Relaxed surfaces of BaRu2As2 (P4/nmm)

Miller indices refer to the conventional cell with roughly a = 4.4 Å, c = 10.2 Å. A slab's termination, or an adsorbate's site, needn't be the most stable one. Unless it was free, the lattice is the bulk crystal's, which may come from another functional.

A (001) slab (8 As, 4 Ba and 8 Ru atoms), relaxed in RPBE with the first 9 atoms held:
20
Lattice="6.2235 0 0 0 6.2235 0 0 0 26.5476" pbc="T T F"
Ba 1.556 3.112 6.885
As 1.556 0 8.2
As 4.668 3.112 8.2
Ru 3.119 1.549 9.377
Ru 6.216 1.549 9.377
Ru 3.119 4.675 9.377
Ru 6.216 4.675 9.377
As 4.668 0 10.61
As 1.556 3.112 10.61
Ba 1.556 0 12.136
Ba 4.668 3.112 12.136
Ru 1.556 3.112 13.507
Ru 4.668 0 13.665
As 0.042 1.598 14.813
As 3.07 1.598 14.813
As 0.042 4.626 14.813
As 3.07 4.626 14.813
Ru 1.556 0 15.93
Ru 4.668 3.112 15.93
Ba 4.668 0 17.33

A (001) slab with C added as an adsorbate (8 As, 4 Ba, 1 C and 8 Ru atoms), relaxed in RPBE with the first 11 atoms held:
21
Lattice="6.2235 0 0 0 6.2235 0 0 0 26.5476" pbc="T T F"
Ba 4.668 0 6.711
Ru 1.556 0 8.131
Ru 4.668 3.112 8.131
As 0.021 1.577 9.245
As 3.091 1.577 9.245
As 0.021 4.647 9.245
As 3.091 4.647 9.245
Ru 4.668 0 10.471
Ru 1.556 3.112 10.471
Ba 1.556 0 11.916
Ba 4.668 3.112 11.916
As 4.668 6.175 13.35
As 1.556 3.144 13.398
Ru 3.211 1.623 14.61
Ru 6.126 1.621 14.613
Ru 3.152 4.655 14.703
Ru 6.185 4.656 14.702
C 4.668 2.866 15.284
As 1.558 0.064 15.82
As 4.67 4.227 16.71
Ba 1.557 3.077 17.22

A (001) slab with C added as an adsorbate (8 As, 4 Ba, 1 C and 8 Ru atoms), relaxed in RPBE with the first 11 atoms held:
21
Lattice="6.2235 0 0 0 6.2235 0 0 0 26.5476" pbc="T T F"
Ba 4.668 0 6.711
Ru 1.556 0 8.131
Ru 4.668 3.112 8.131
As 0.021 1.577 9.245
As 3.091 1.577 9.245
As 0.021 4.647 9.245
As 3.091 4.647 9.245
Ru 4.668 0 10.471
Ru 1.556 3.112 10.471
Ba 1.556 0 11.916
Ba 4.668 3.112 11.916
As 4.668 0 12.955
As 1.556 3.112 13.485
Ru 3.207 1.46 14.775
Ru 6.128 1.46 14.775
Ru 3.207 4.763 14.775
Ru 6.128 4.763 14.775
C 4.668 0 15.13
As 1.556 0 16.062
As 4.668 3.112 16.062
Ba 1.556 3.112 17.229

A (001) slab (8 As, 4 Ba and 8 Ru atoms), relaxed in RPBE with the first 11 atoms held:
20
Lattice="6.2235 0 0 0 6.2235 0 0 0 26.5476" pbc="T T F"
Ba 4.668 0 6.711
Ru 1.556 0 8.131
Ru 4.668 3.112 8.131
As 0.021 1.577 9.245
As 3.091 1.577 9.245
As 0.021 4.647 9.245
As 3.091 4.647 9.245
Ru 4.668 0 10.471
Ru 1.556 3.112 10.471
Ba 1.556 0 11.916
Ba 4.668 3.112 11.916
As 4.668 0.005 13.45
As 1.556 3.115 13.435
Ru 3.117 1.558 14.677
Ru 6.219 1.558 14.677
Ru 3.116 4.674 14.675
Ru 6.219 4.674 14.676
As 1.556 0.003 15.853
As 4.668 3.116 15.856
Ba 1.556 3.119 17.168

A (001) slab with O added as an adsorbate (8 As, 4 Ba, 1 O and 8 Ru atoms), relaxed in RPBE with the first 9 atoms held:
21
Lattice="6.2235 0 0 0 6.2235 0 0 0 26.5476" pbc="T T F"
Ba 1.556 3.112 6.885
As 1.556 0 8.2
As 4.668 3.112 8.2
Ru 3.119 1.549 9.377
Ru 6.216 1.549 9.377
Ru 3.119 4.675 9.377
Ru 6.216 4.675 9.377
As 4.668 0 10.61
As 1.556 3.112 10.61
Ba 1.566 0 12.103
Ba 4.67 3.112 12.123
Ru 4.685 0 13.548
Ru 1.547 3.112 13.482
As 3.077 1.552 14.704
As 3.077 4.672 14.704
As 0.058 1.539 14.755
As 0.058 4.685 14.755
Ru 4.685 3.112 15.728
Ru 1.61 0 15.988
Ba 4.58 0 17.471
O 2.108 0 17.783

A (001) slab with O added as an adsorbate (8 As, 4 Ba, 1 O and 8 Ru atoms), relaxed in RPBE with the first 9 atoms held:
21
Lattice="6.2235 0 0 0 6.2235 0 0 0 26.5476" pbc="T T F"
Ba 1.556 3.112 6.885
As 1.556 0 8.2
As 4.668 3.112 8.2
Ru 3.119 1.549 9.377
Ru 6.216 1.549 9.377
Ru 3.119 4.675 9.377
Ru 6.216 4.675 9.377
As 4.668 0 10.61
As 1.556 3.112 10.61
Ba 1.556 0 12.127
Ba 4.668 3.112 12.106
Ru 1.557 3.112 13.483
Ru 4.668 0 13.578
As 0.002 1.603 14.75
As 3.111 1.603 14.749
As 0.002 4.621 14.75
As 3.111 4.621 14.749
Ru 1.557 0 15.753
Ru 4.668 3.112 15.993
Ba 4.669 0 17.434
O 4.669 3.112 17.82
